Relaxed surfaces of Ba6Pt3Au (P21/m)

Miller indices refer to the conventional cell with roughly a = 13.1 Å, b = 4.7 Å, c = 13.4 Å, beta = 108.9°. A slab's termination, or an adsorbate's site, needn't be the most stable one. Unless it was free, the lattice is the bulk crystal's, which may come from another functional.

A (20-1) slab (4 Au, 24 Ba and 12 Pt atoms), relaxed in RPBE with the first 16 atoms held:
40
Lattice="4.6791 0 0 0 25.2293 0 0 0 28.8476" pbc="T T F"
Ba 1.17 9.185 12.323
Ba 3.509 21.815 12.335
Ba 1.17 13.478 12.471
Pt 3.509 11.282 12.558
Ba 1.17 18.117 12.639
Ba 3.509 4.766 12.734
Ba 1.17 0.525 12.804
Au 3.509 15.904 13.933
Au 1.17 20.861 14.915
Ba 3.509 11.01 16.044
Ba 1.17 6.769 16.114
Ba 3.509 18.647 16.209
Pt 1.17 0.253 16.289
Ba 3.509 23.286 16.376
Ba 3.509 2.35 16.524
Ba 1.17 14.949 16.513
Au 1.17 9.439 8.915
Ba 1.17 20.454 9.026
Ba 3.509 7.084 9.14
Ba 3.509 24.662 9.242
Ba 3.509 11.848 9.359
Pt 1.17 14.078 9.446
Ba 3.509 16.159 9.426
Ba 1.17 3.292 9.53
Pt 3.509 19.108 10.67
Pt 1.17 23.193 10.671
Pt 1.17 6.106 11.048
Pt 3.509 1.988 11.167
Pt 1.17 9.547 17.68
Pt 3.509 5.429 17.8
Pt 3.509 13.571 18.176
Pt 1.17 17.656 18.178
Ba 3.509 8.243 19.317
Ba 1.17 20.605 19.422
Pt 3.509 22.686 19.401
Ba 1.17 24.917 19.489
Ba 1.17 12.102 19.606
Ba 1.17 4.451 19.707
Ba 3.509 16.311 19.821
Au 3.509 2.096 19.933

A (20-1) slab (4 Au, 24 Ba and 12 Pt atoms), relaxed in RPBE with the first 20 atoms held:
40
Lattice="4.6791 0 0 0 25.2293 0 0 0 28.8476" pbc="T T F"
Au 1.17 9.439 7.665
Ba 1.17 20.454 7.776
Ba 3.509 7.084 7.89
Ba 3.509 24.662 7.992
Ba 3.509 11.848 8.109
Pt 1.17 14.078 8.196
Ba 3.509 16.159 8.176
Ba 1.17 3.292 8.28
Pt 3.509 19.108 9.42
Pt 1.17 23.193 9.421
Pt 1.17 6.106 9.798
Pt 3.509 1.988 9.917
Ba 1.17 9.185 11.073
Ba 3.509 21.815 11.085
Ba 1.17 13.478 11.221
Pt 3.509 11.282 11.308
Ba 1.17 18.117 11.389
Ba 3.509 4.766 11.484
Ba 1.17 0.525 11.554
Au 3.509 15.904 12.683
Au 1.17 20.851 13.618
Ba 3.509 11.002 14.764
Ba 3.509 18.676 14.998
Pt 1.17 0.254 15.058
Ba 3.509 23.259 15.059
Ba 1.17 6.648 15.164
Ba 1.17 15.048 15.219
Ba 3.509 2.378 15.476
Pt 1.17 9.555 16.477
Pt 3.509 5.395 16.92
Pt 3.509 13.619 16.857
Pt 1.17 17.687 16.959
Pt 3.509 22.658 18.099
Ba 3.509 8.321 18.204
Ba 1.17 20.602 18.228
Ba 1.17 24.888 18.229
Ba 1.17 12.166 18.301
Ba 3.509 16.309 18.578
Au 3.509 2.063 18.847
Ba 1.17 4.44 18.811

A (20-1) slab with O added as an adsorbate (8 Au, 48 Ba, 1 O and 24 Pt atoms), relaxed in RPBE with the first 40 atoms held:
81
Lattice="9.3582 0 0 0 25.2293 0 0 0 28.8476" pbc="T T F"
Au 1.17 9.439 7.665
Au 5.849 9.439 7.665
Ba 1.17 20.454 7.776
Ba 5.849 20.454 7.776
Ba 3.509 7.084 7.89
Ba 8.188 7.084 7.89
Ba 3.509 24.662 7.992
Ba 8.188 24.662 7.992
Ba 3.509 11.848 8.109
Ba 8.188 11.848 8.109
Pt 1.17 14.078 8.196
Pt 5.849 14.078 8.196
Ba 3.509 16.159 8.176
Ba 8.188 16.159 8.176
Ba 1.17 3.292 8.28
Ba 5.849 3.292 8.28
Pt 3.509 19.108 9.42
Pt 8.188 19.108 9.42
Pt 1.17 23.193 9.421
Pt 5.849 23.193 9.421
Pt 1.17 6.106 9.798
Pt 5.849 6.106 9.798
Pt 3.509 1.988 9.917
Pt 8.188 1.988 9.917
Ba 1.17 9.185 11.073
Ba 5.849 9.185 11.073
Ba 3.509 21.815 11.085
Ba 8.188 21.815 11.085
Ba 1.17 13.478 11.221
Ba 5.849 13.478 11.221
Pt 3.509 11.282 11.308
Pt 8.188 11.282 11.308
Ba 1.17 18.117 11.389
Ba 5.849 18.117 11.389
Ba 3.509 4.766 11.484
Ba 8.188 4.766 11.484
Ba 1.17 0.525 11.554
Ba 5.849 0.525 11.554
Au 3.509 15.904 12.683
Au 8.188 15.904 12.683
Au 1.17 20.843 13.633
Au 5.849 20.838 13.624
Ba 3.564 10.991 14.778
Ba 8.133 10.991 14.778
Pt 1.17 0.218 15.041
Pt 5.849 0.242 15.05
Ba 1.17 6.674 15.044
Ba 3.51 18.662 14.988
Ba 8.188 18.662 14.988
Ba 5.849 6.789 15.118
Ba 3.519 23.239 15.063
Ba 8.179 23.239 15.063
Ba 1.17 15.041 15.224
Ba 5.849 15.052 15.223
Ba 3.484 2.344 15.42
Ba 8.214 2.344 15.42
Pt 1.17 9.605 16.314
Pt 5.849 9.593 16.529
Pt 3.55 5.352 16.683
Pt 8.148 5.352 16.683
Pt 3.518 13.614 16.868
Pt 8.18 13.614 16.868
Pt 1.17 17.684 16.949
Pt 5.849 17.69 16.952
Pt 3.513 22.673 18.105
Pt 8.185 22.673 18.105
Ba 1.17 20.608 18.204
Ba 5.849 20.603 18.23
Ba 1.17 24.886 18.233
Ba 5.849 24.911 18.233
Ba 5.849 12.138 18.321
Ba 1.17 12.179 18.259
Ba 3.207 8.168 18.362
Ba 8.491 8.168 18.362
Ba 5.849 4.408 18.615
Ba 3.508 16.321 18.575
Ba 8.19 16.321 18.575
Au 3.495 2.092 18.805
Au 8.202 2.092 18.805
Ba 1.17 4.72 18.837
O 1.17 7.097 19.196

A (20-1) slab with O added as an adsorbate (8 Au, 48 Ba, 1 O and 24 Pt atoms), relaxed in RPBE with the first 40 atoms held:
81
Lattice="9.3582 0 0 0 25.2293 0 0 0 28.8476" pbc="T T F"
Au 1.17 9.439 7.665
Au 5.849 9.439 7.665
Ba 1.17 20.454 7.776
Ba 5.849 20.454 7.776
Ba 3.509 7.084 7.89
Ba 8.188 7.084 7.89
Ba 3.509 24.662 7.992
Ba 8.188 24.662 7.992
Ba 3.509 11.848 8.109
Ba 8.188 11.848 8.109
Pt 1.17 14.078 8.196
Pt 5.849 14.078 8.196
Ba 3.509 16.159 8.176
Ba 8.188 16.159 8.176
Ba 1.17 3.292 8.28
Ba 5.849 3.292 8.28
Pt 3.509 19.108 9.42
Pt 8.188 19.108 9.42
Pt 1.17 23.193 9.421
Pt 5.849 23.193 9.421
Pt 1.17 6.106 9.798
Pt 5.849 6.106 9.798
Pt 3.509 1.988 9.917
Pt 8.188 1.988 9.917
Ba 1.17 9.185 11.073
Ba 5.849 9.185 11.073
Ba 3.509 21.815 11.085
Ba 8.188 21.815 11.085
Ba 1.17 13.478 11.221
Ba 5.849 13.478 11.221
Pt 3.509 11.282 11.308
Pt 8.188 11.282 11.308
Ba 1.17 18.117 11.389
Ba 5.849 18.117 11.389
Ba 3.509 4.766 11.484
Ba 8.188 4.766 11.484
Ba 1.17 0.525 11.554
Ba 5.849 0.525 11.554
Au 3.509 15.904 12.683
Au 8.188 15.904 12.683
Au 1.177 20.839 13.645
Au 5.842 20.839 13.645
Ba 3.509 10.967 14.777
Ba 8.188 11.001 14.773
Pt 1.135 0.245 15.029
Pt 5.884 0.245 15.029
Ba 1.05 6.689 15.044
Ba 5.969 6.689 15.044
Ba 3.509 18.646 14.98
Ba 8.188 18.657 14.99
Ba 8.188 23.234 15.044
Ba 3.509 23.264 15.066
Ba 1.165 15.04 15.222
Ba 5.854 15.04 15.222
Ba 3.509 2.3 15.36
Ba 8.188 2.426 15.432
Pt 3.509 5.326 16.259
Pt 1.139 9.535 16.478
Pt 5.88 9.535 16.478
Pt 3.509 13.602 16.84
Pt 8.188 13.606 16.868
Pt 8.188 5.453 17.002
Pt 1.172 17.686 16.952
Pt 5.847 17.686 16.952
Pt 3.509 22.74 18.102
Pt 8.188 22.682 18.094
Ba 8.188 8.341 18.182
Ba 1.193 20.632 18.179
Ba 5.826 20.632 18.179
Ba 1.101 24.935 18.219
Ba 5.918 24.935 18.219
Ba 3.509 8.094 18.259
Ba 1.177 12.157 18.296
Ba 5.842 12.157 18.296
Ba 3.509 16.312 18.571
Ba 8.188 16.312 18.575
Au 8.188 2.349 18.724
Au 3.509 1.955 18.782
Ba 1.545 4.661 18.87
Ba 5.474 4.661 18.87
O 3.509 5.97 19.501

A (20-1) slab (8 Au, 48 Ba and 24 Pt atoms), relaxed in RPBE with the first 40 atoms held:
80
Lattice="9.3582 0 0 0 25.2293 0 0 0 28.8476" pbc="T T F"
Au 1.17 9.439 7.665
Au 5.849 9.439 7.665
Ba 1.17 20.454 7.776
Ba 5.849 20.454 7.776
Ba 3.509 7.084 7.89
Ba 8.188 7.084 7.89
Ba 3.509 24.662 7.992
Ba 8.188 24.662 7.992
Ba 3.509 11.848 8.109
Ba 8.188 11.848 8.109
Pt 1.17 14.078 8.196
Pt 5.849 14.078 8.196
Ba 3.509 16.159 8.176
Ba 8.188 16.159 8.176
Ba 1.17 3.292 8.28
Ba 5.849 3.292 8.28
Pt 3.509 19.108 9.42
Pt 8.188 19.108 9.42
Pt 1.17 23.193 9.421
Pt 5.849 23.193 9.421
Pt 1.17 6.106 9.798
Pt 5.849 6.106 9.798
Pt 3.509 1.988 9.917
Pt 8.188 1.988 9.917
Ba 1.17 9.185 11.073
Ba 5.849 9.185 11.073
Ba 3.509 21.815 11.085
Ba 8.188 21.815 11.085
Ba 1.17 13.478 11.221
Ba 5.849 13.478 11.221
Pt 3.509 11.282 11.308
Pt 8.188 11.282 11.308
Ba 1.17 18.117 11.389
Ba 5.849 18.117 11.389
Ba 3.509 4.766 11.484
Ba 8.188 4.766 11.484
Ba 1.17 0.525 11.554
Ba 5.849 0.525 11.554
Au 3.509 15.904 12.683
Au 8.188 15.904 12.683
Au 1.17 20.839 13.634
Au 5.849 20.836 13.63
Ba 3.515 10.981 14.776
Ba 8.182 10.981 14.776
Ba 3.509 18.652 14.989
Ba 8.189 18.652 14.989
Pt 1.17 0.23 15.054
Pt 5.849 0.233 15.053
Ba 1.17 6.627 15.145
Ba 3.51 23.234 15.063
Ba 8.188 23.234 15.063
Ba 5.849 6.634 15.152
Ba 1.17 15.029 15.218
Ba 5.849 15.035 15.217
Ba 3.509 2.352 15.472
Ba 8.189 2.352 15.472
Pt 1.17 9.533 16.473
Pt 5.849 9.523 16.509
Pt 3.509 5.373 16.886
Pt 8.189 5.373 16.886
Pt 3.512 13.597 16.852
Pt 8.186 13.597 16.852
Pt 1.17 17.665 16.95
Pt 5.849 17.667 16.952
Pt 3.509 22.635 18.102
Pt 8.189 22.635 18.102
Ba 3.493 8.283 18.211
Ba 8.205 8.283 18.211
Ba 1.17 20.576 18.216
Ba 5.849 20.575 18.219
Ba 1.17 24.868 18.238
Ba 5.849 24.865 18.235
Ba 5.849 12.143 18.308
Ba 1.17 12.154 18.297
Ba 3.509 16.29 18.57
Ba 8.189 16.29 18.57
Au 3.523 2.041 18.842
Au 8.175 2.041 18.842
Ba 1.17 4.405 18.802
Ba 5.849 4.428 18.797

A (20-1) slab with OH added as an adsorbate (8 Au, 48 Ba, 1 H, 1 O and 24 Pt atoms), relaxed in RPBE with the first 40 atoms held:
82
Lattice="9.3582 0 0 0 25.2293 0 0 0 28.8476" pbc="T T F"
Au 1.17 9.439 7.665
Au 5.849 9.439 7.665
Ba 1.17 20.454 7.776
Ba 5.849 20.454 7.776
Ba 3.509 7.084 7.89
Ba 8.188 7.084 7.89
Ba 3.509 24.662 7.992
Ba 8.188 24.662 7.992
Ba 3.509 11.848 8.109
Ba 8.188 11.848 8.109
Pt 1.17 14.078 8.196
Pt 5.849 14.078 8.196
Ba 3.509 16.159 8.176
Ba 8.188 16.159 8.176
Ba 1.17 3.292 8.28
Ba 5.849 3.292 8.28
Pt 3.509 19.108 9.42
Pt 8.188 19.108 9.42
Pt 1.17 23.193 9.421
Pt 5.849 23.193 9.421
Pt 1.17 6.106 9.798
Pt 5.849 6.106 9.798
Pt 3.509 1.988 9.917
Pt 8.188 1.988 9.917
Ba 1.17 9.185 11.073
Ba 5.849 9.185 11.073
Ba 3.509 21.815 11.085
Ba 8.188 21.815 11.085
Ba 1.17 13.478 11.221
Ba 5.849 13.478 11.221
Pt 3.509 11.282 11.308
Pt 8.188 11.282 11.308
Ba 1.17 18.117 11.389
Ba 5.849 18.117 11.389
Ba 3.509 4.766 11.484
Ba 8.188 4.766 11.484
Ba 1.17 0.525 11.554
Ba 5.849 0.525 11.554
Au 3.509 15.904 12.683
Au 8.188 15.904 12.683
Au 1.17 20.841 13.638
Au 5.849 20.837 13.632
Ba 3.553 10.975 14.784
Ba 8.145 10.975 14.784
Pt 1.17 0.225 15.045
Ba 1.17 6.66 14.997
Ba 3.509 18.655 14.987
Ba 8.189 18.655 14.987
Pt 5.849 0.245 15.057
Ba 5.849 6.731 15.124
Ba 3.517 23.244 15.064
Ba 8.181 23.244 15.064
Ba 1.17 15.033 15.222
Ba 5.849 15.041 15.22
Ba 3.491 2.353 15.435
Ba 8.207 2.353 15.435
Pt 1.17 9.535 16.391
Pt 5.849 9.547 16.557
Pt 3.499 5.392 16.762
Pt 8.199 5.392 16.762
Pt 3.516 13.604 16.857
Pt 8.181 13.604 16.857
Pt 1.17 17.677 16.949
Pt 5.849 17.681 16.95
Pt 3.513 22.671 18.104
Pt 8.184 22.671 18.104
Ba 1.17 20.603 18.197
Ba 5.849 20.602 18.211
Ba 1.17 24.886 18.235
Ba 5.849 24.911 18.238
Ba 3.332 8.212 18.273
Ba 8.366 8.212 18.273
Ba 5.849 12.14 18.327
Ba 1.17 12.163 18.266
Ba 3.509 16.307 18.572
Ba 8.189 16.307 18.572
Ba 5.849 4.417 18.658
Au 3.478 2.097 18.823
Au 8.22 2.097 18.823
Ba 1.17 4.617 18.788
O 1.17 7.136 19.692
H 1.17 7.315 20.647

A (20-1) slab with OH added as an adsorbate (8 Au, 48 Ba, 1 H, 1 O and 24 Pt atoms), relaxed in RPBE with the first 40 atoms held:
82
Lattice="9.3582 0 0 0 25.2293 0 0 0 28.8476" pbc="T T F"
Au 1.17 9.439 7.665
Au 5.849 9.439 7.665
Ba 1.17 20.454 7.776
Ba 5.849 20.454 7.776
Ba 3.509 7.084 7.89
Ba 8.188 7.084 7.89
Ba 3.509 24.662 7.992
Ba 8.188 24.662 7.992
Ba 3.509 11.848 8.109
Ba 8.188 11.848 8.109
Pt 1.17 14.078 8.196
Pt 5.849 14.078 8.196
Ba 3.509 16.159 8.176
Ba 8.188 16.159 8.176
Ba 1.17 3.292 8.28
Ba 5.849 3.292 8.28
Pt 3.509 19.108 9.42
Pt 8.188 19.108 9.42
Pt 1.17 23.193 9.421
Pt 5.849 23.193 9.421
Pt 1.17 6.106 9.798
Pt 5.849 6.106 9.798
Pt 3.509 1.988 9.917
Pt 8.188 1.988 9.917
Ba 1.17 9.185 11.073
Ba 5.849 9.185 11.073
Ba 3.509 21.815 11.085
Ba 8.188 21.815 11.085
Ba 1.17 13.478 11.221
Ba 5.849 13.478 11.221
Pt 3.509 11.282 11.308
Pt 8.188 11.282 11.308
Ba 1.17 18.117 11.389
Ba 5.849 18.117 11.389
Ba 3.509 4.766 11.484
Ba 8.188 4.766 11.484
Ba 1.17 0.525 11.554
Ba 5.849 0.525 11.554
Au 3.509 15.904 12.683
Au 8.188 15.904 12.683
Au 1.173 20.842 13.65
Au 5.846 20.842 13.65
Ba 3.509 10.972 14.776
Ba 8.188 10.988 14.779
Pt 1.146 0.243 15.039
Pt 5.873 0.243 15.039
Ba 3.509 18.648 14.979
Ba 8.188 18.654 14.988
Ba 1.067 6.668 15.087
Ba 5.952 6.668 15.087
Ba 8.188 23.239 15.055
Ba 3.509 23.263 15.068
Ba 1.164 15.04 15.222
Ba 5.854 15.04 15.222
Ba 3.509 2.31 15.397
Ba 8.188 2.414 15.435
Pt 3.509 5.352 16.508
Pt 1.157 9.526 16.489
Pt 5.862 9.526 16.489
Pt 3.509 13.61 16.842
Pt 8.188 13.601 16.864
Pt 8.188 5.406 17.016
Pt 1.171 17.685 16.952
Pt 5.848 17.685 16.952
Pt 3.509 22.727 18.106
Pt 8.188 22.685 18.106
Ba 3.509 8.149 18.199
Ba 8.188 8.327 18.199
Ba 1.187 20.629 18.177
Ba 5.832 20.629 18.177
Ba 1.117 24.933 18.23
Ba 5.902 24.933 18.23
Ba 1.182 12.152 18.3
Ba 5.836 12.152 18.3
Ba 3.509 16.312 18.569
Ba 8.188 16.306 18.573
Au 8.188 2.332 18.744
Au 3.509 1.994 18.808
Ba 1.43 4.583 18.827
Ba 5.589 4.583 18.827
O 3.509 6.002 19.967
H 3.509 6.183 20.923

A (20-1) slab (4 Au, 24 Ba and 12 Pt atoms), relaxed in RPBE with the first 20 atoms held:
40
Lattice="4.6791 0 0 0 25.2293 0 0 0 28.8476" pbc="T T F"
Pt 1.17 6.151 11.147
Pt 3.509 1.997 11.178
Ba 1.17 9.185 12.323
Ba 3.509 21.815 12.335
Ba 1.17 13.478 12.471
Pt 3.509 11.282 12.558
Ba 1.17 18.117 12.639
Ba 3.509 4.766 12.734
Ba 1.17 0.525 12.804
Au 3.509 15.904 13.933
Au 1.17 20.861 14.915
Ba 3.509 11.01 16.044
Ba 1.17 6.769 16.114
Ba 3.509 18.647 16.209
Pt 1.17 0.253 16.289
Ba 3.509 23.286 16.376
Ba 3.509 2.35 16.524
Ba 1.17 14.949 16.513
Pt 3.509 5.384 17.7
Pt 1.17 9.538 17.67
Au 1.17 9.446 8.906
Ba 1.17 20.458 9.027
Ba 3.509 7.1 9.19
Ba 3.509 24.672 9.246
Ba 3.509 11.852 9.36
Pt 1.17 14.082 9.446
Ba 3.509 16.162 9.424
Ba 1.17 3.319 9.555
Pt 3.509 19.11 10.67
Pt 1.17 23.197 10.671
Pt 3.509 13.567 18.176
Pt 1.17 17.654 18.177
Ba 3.509 8.216 19.292
Ba 1.17 20.602 19.424
Pt 3.509 22.682 19.401
Ba 1.17 24.912 19.488
Ba 1.17 12.092 19.602
Ba 1.17 4.435 19.658
Ba 3.509 16.306 19.821
Au 3.509 2.089 19.942

A (20-1) slab (4 Au, 24 Ba and 12 Pt atoms), relaxed in RPBE with the first 28 atoms held:
40
Lattice="4.6791 0 0 0 25.2293 0 0 0 28.8476" pbc="T T F"
Au 1.17 9.446 7.656
Ba 1.17 20.458 7.777
Ba 3.509 7.1 7.94
Ba 3.509 24.672 7.996
Ba 3.509 11.852 8.11
Pt 1.17 14.082 8.196
Ba 3.509 16.162 8.174
Ba 1.17 3.319 8.305
Pt 3.509 19.11 9.42
Pt 1.17 23.197 9.421
Pt 3.509 1.997 9.928
Pt 1.17 6.151 9.897
Ba 1.17 9.185 11.073
Ba 3.509 21.815 11.085
Ba 1.17 13.478 11.221
Pt 3.509 11.282 11.308
Ba 1.17 18.117 11.389
Ba 3.509 4.766 11.484
Ba 1.17 0.525 11.554
Au 3.509 15.904 12.683
Au 1.17 20.861 13.665
Ba 3.509 11.01 14.794
Ba 1.17 6.769 14.864
Pt 1.17 0.253 15.039
Ba 3.509 18.647 14.959
Ba 3.509 23.286 15.126
Ba 3.509 2.35 15.274
Ba 1.17 14.949 15.263
Pt 1.17 9.548 16.431
Pt 3.509 5.423 16.555
Pt 3.509 13.571 16.927
Pt 1.17 17.658 16.929
Ba 3.509 8.239 18.067
Ba 1.17 20.608 18.172
Pt 3.509 22.687 18.153
Ba 1.17 24.92 18.238
Ba 1.17 12.103 18.356
Ba 1.17 4.451 18.458
Ba 3.509 16.309 18.571
Au 3.509 2.102 18.688

A (20-1) slab with N added as an adsorbate (8 Au, 48 Ba, 1 N and 24 Pt atoms), relaxed in RPBE with the first 56 atoms held:
81
Lattice="9.3582 0 0 0 25.2293 0 0 0 28.8476" pbc="T T F"
Au 1.17 9.446 7.656
Au 5.849 9.446 7.656
Ba 1.17 20.458 7.777
Ba 5.849 20.458 7.777
Ba 3.509 7.1 7.94
Ba 8.188 7.1 7.94
Ba 3.509 24.672 7.996
Ba 8.188 24.672 7.996
Ba 3.509 11.852 8.11
Ba 8.188 11.852 8.11
Pt 1.17 14.082 8.196
Pt 5.849 14.082 8.196
Ba 3.509 16.162 8.174
Ba 8.188 16.162 8.174
Ba 1.17 3.319 8.305
Ba 5.849 3.319 8.305
Pt 3.509 19.11 9.42
Pt 8.188 19.11 9.42
Pt 1.17 23.197 9.421
Pt 5.849 23.197 9.421
Pt 3.509 1.997 9.928
Pt 8.188 1.997 9.928
Pt 1.17 6.151 9.897
Pt 5.849 6.151 9.897
Ba 1.17 9.185 11.073
Ba 5.849 9.185 11.073
Ba 3.509 21.815 11.085
Ba 8.188 21.815 11.085
Ba 1.17 13.478 11.221
Ba 5.849 13.478 11.221
Pt 3.509 11.282 11.308
Pt 8.188 11.282 11.308
Ba 1.17 18.117 11.389
Ba 5.849 18.117 11.389
Ba 3.509 4.766 11.484
Ba 8.188 4.766 11.484
Ba 1.17 0.525 11.554
Ba 5.849 0.525 11.554
Au 3.509 15.904 12.683
Au 8.188 15.904 12.683
Au 1.17 20.861 13.665
Au 5.849 20.861 13.665
Ba 3.509 11.01 14.794
Ba 8.188 11.01 14.794
Ba 1.17 6.769 14.864
Ba 5.849 6.769 14.864
Pt 1.17 0.253 15.039
Pt 5.849 0.253 15.039
Ba 3.509 18.647 14.959
Ba 8.188 18.647 14.959
Ba 3.509 23.286 15.126
Ba 8.188 23.286 15.126
Ba 3.509 2.35 15.274
Ba 8.188 2.35 15.274
Ba 1.17 14.949 15.263
Ba 5.849 14.949 15.263
Pt 8.188 5.395 16.278
Pt 1.183 9.572 16.439
Pt 5.836 9.572 16.439
Pt 3.509 5.451 16.648
Pt 3.509 13.574 16.922
Pt 8.188 13.571 16.921
Pt 1.17 17.655 16.925
Pt 5.849 17.655 16.925
Ba 3.509 8.283 18.051
Pt 3.509 22.675 18.149
Pt 8.188 22.691 18.146
Ba 8.188 8.296 18.246
Ba 1.162 20.596 18.177
Ba 5.857 20.596 18.177
Ba 1.199 24.894 18.248
Ba 5.819 24.894 18.248
N 8.188 5.795 18.308
Ba 1.181 12.138 18.362
Ba 5.838 12.138 18.362
Ba 1.013 4.534 18.616
Ba 6.006 4.535 18.617
Ba 3.509 16.314 18.571
Ba 8.188 16.315 18.571
Au 3.509 2.139 18.653
Au 8.188 1.969 18.776

A (20-1) slab with N added as an adsorbate (8 Au, 48 Ba, 1 N and 24 Pt atoms), relaxed in RPBE with the first 56 atoms held:
81
Lattice="9.3582 0 0 0 25.2293 0 0 0 28.8476" pbc="T T F"
Au 1.17 9.446 7.656
Au 5.849 9.446 7.656
Ba 1.17 20.458 7.777
Ba 5.849 20.458 7.777
Ba 3.509 7.1 7.94
Ba 8.188 7.1 7.94
Ba 3.509 24.672 7.996
Ba 8.188 24.672 7.996
Ba 3.509 11.852 8.11
Ba 8.188 11.852 8.11
Pt 1.17 14.082 8.196
Pt 5.849 14.082 8.196
Ba 3.509 16.162 8.174
Ba 8.188 16.162 8.174
Ba 1.17 3.319 8.305
Ba 5.849 3.319 8.305
Pt 3.509 19.11 9.42
Pt 8.188 19.11 9.42
Pt 1.17 23.197 9.421
Pt 5.849 23.197 9.421
Pt 3.509 1.997 9.928
Pt 8.188 1.997 9.928
Pt 1.17 6.151 9.897
Pt 5.849 6.151 9.897
Ba 1.17 9.185 11.073
Ba 5.849 9.185 11.073
Ba 3.509 21.815 11.085
Ba 8.188 21.815 11.085
Ba 1.17 13.478 11.221
Ba 5.849 13.478 11.221
Pt 3.509 11.282 11.308
Pt 8.188 11.282 11.308
Ba 1.17 18.117 11.389
Ba 5.849 18.117 11.389
Ba 3.509 4.766 11.484
Ba 8.188 4.766 11.484
Ba 1.17 0.525 11.554
Ba 5.849 0.525 11.554
Au 3.509 15.904 12.683
Au 8.188 15.904 12.683
Au 1.17 20.861 13.665
Au 5.849 20.861 13.665
Ba 3.509 11.01 14.794
Ba 8.188 11.01 14.794
Ba 1.17 6.769 14.864
Ba 5.849 6.769 14.864
Pt 1.17 0.253 15.039
Pt 5.849 0.253 15.039
Ba 3.509 18.647 14.959
Ba 8.188 18.647 14.959
Ba 3.509 23.286 15.126
Ba 8.188 23.286 15.126
Ba 3.509 2.35 15.274
Ba 8.188 2.35 15.274
Ba 1.17 14.949 15.263
Ba 5.849 14.949 15.263
Pt 1.17 9.698 16.321
Pt 3.652 5.304 16.372
Pt 8.046 5.304 16.372
Pt 5.849 9.562 16.399
Pt 3.528 13.584 16.934
Pt 8.17 13.584 16.934
Pt 1.17 17.653 16.92
Pt 5.849 17.658 16.92
N 1.17 7.034 17.565
Ba 3.339 8.15 18.059
Ba 8.359 8.15 18.059
Ba 1.17 20.603 18.161
Ba 5.849 20.597 18.198
Pt 3.513 22.682 18.151
Pt 8.185 22.682 18.151
Ba 1.17 24.895 18.249
Ba 5.849 24.914 18.247
Ba 5.849 4.363 18.345
Ba 1.17 4.672 18.312
Ba 1.17 12.141 18.303
Ba 5.849 12.075 18.359
Ba 3.513 16.321 18.569
Ba 8.185 16.321 18.569
Au 3.48 2.08 18.698
Au 8.218 2.08 18.699

A (20-1) slab with N added as an adsorbate (8 Au, 48 Ba, 1 N and 24 Pt atoms), relaxed in RPBE with the first 56 atoms held:
81
Lattice="9.3582 0 0 0 25.2293 0 0 0 28.8476" pbc="T T F"
Au 1.17 9.446 7.656
Au 5.849 9.446 7.656
Ba 1.17 20.458 7.777
Ba 5.849 20.458 7.777
Ba 3.509 7.1 7.94
Ba 8.188 7.1 7.94
Ba 3.509 24.672 7.996
Ba 8.188 24.672 7.996
Ba 3.509 11.852 8.11
Ba 8.188 11.852 8.11
Pt 1.17 14.082 8.196
Pt 5.849 14.082 8.196
Ba 3.509 16.162 8.174
Ba 8.188 16.162 8.174
Ba 1.17 3.319 8.305
Ba 5.849 3.319 8.305
Pt 3.509 19.11 9.42
Pt 8.188 19.11 9.42
Pt 1.17 23.197 9.421
Pt 5.849 23.197 9.421
Pt 3.509 1.997 9.928
Pt 8.188 1.997 9.928
Pt 1.17 6.151 9.897
Pt 5.849 6.151 9.897
Ba 1.17 9.185 11.073
Ba 5.849 9.185 11.073
Ba 3.509 21.815 11.085
Ba 8.188 21.815 11.085
Ba 1.17 13.478 11.221
Ba 5.849 13.478 11.221
Pt 3.509 11.282 11.308
Pt 8.188 11.282 11.308
Ba 1.17 18.117 11.389
Ba 5.849 18.117 11.389
Ba 3.509 4.766 11.484
Ba 8.188 4.766 11.484
Ba 1.17 0.525 11.554
Ba 5.849 0.525 11.554
Au 3.509 15.904 12.683
Au 8.188 15.904 12.683
Au 1.17 20.861 13.665
Au 5.849 20.861 13.665
Ba 3.509 11.01 14.794
Ba 8.188 11.01 14.794
Ba 1.17 6.769 14.864
Ba 5.849 6.769 14.864
Pt 1.17 0.253 15.039
Pt 5.849 0.253 15.039
Ba 3.509 18.647 14.959
Ba 8.188 18.647 14.959
Ba 3.509 23.286 15.126
Ba 8.188 23.286 15.126
Ba 3.509 2.35 15.274
Ba 8.188 2.35 15.274
Ba 1.17 14.949 15.263
Ba 5.849 14.949 15.263
Pt 1.164 9.545 16.426
Pt 5.855 9.545 16.427
Pt 8.189 5.422 16.547
Pt 3.51 5.429 16.562
Pt 1.323 17.559 16.841
Pt 5.689 17.557 16.841
Pt 3.509 13.473 16.916
Pt 8.188 13.592 16.934
N 8.191 19.148 17.548
Ba 8.188 8.233 18.065
Ba 3.51 8.253 18.07
Ba 0.877 20.51 18.065
Ba 6.142 20.509 18.061
Pt 3.511 22.693 18.073
Pt 8.188 22.954 18.203
Ba 1.131 12.091 18.343
Ba 5.887 12.092 18.343
Ba 1.235 24.923 18.253
Ba 5.783 24.923 18.254
Ba 1.16 4.465 18.468
Ba 5.86 4.464 18.468
Ba 3.509 16.199 18.508
Ba 8.187 16.791 18.542
Au 3.509 2.148 18.69
Au 8.189 2.104 18.677
